Relaxed crystal structures

KVO3 (Cm), relaxed in r2SCAN:
{"group": "Cm", "cell": {"a": 5.153, "b": 5.149, "c": 5.052, "beta": 91.99}, "sites": [["K", "2a", 0, 0, 0], ["V", "2a", 0.5188, 0, 0.4993], ["O", "2a", 0.5035, 0, 0.174], ["O", "4b", 0.2274, 0.2464, 0.5885]]}

Bi2VO5 (I4mm), relaxed in r2SCAN:
{"group": "I4mm", "cell": {"a": 3.821, "c": 15.465}, "sites": [["Bi", "2a", 0, 0, 0], ["Bi", "2a", 0, 0, 0.3295], ["V", "2a", 0, 0, 0.6394], ["O", "2a", 0, 0, 0.7452], ["O", "4b", 0, 0.5, 0.1], ["O", "4b", 0, 0.5, 0.4037]]}
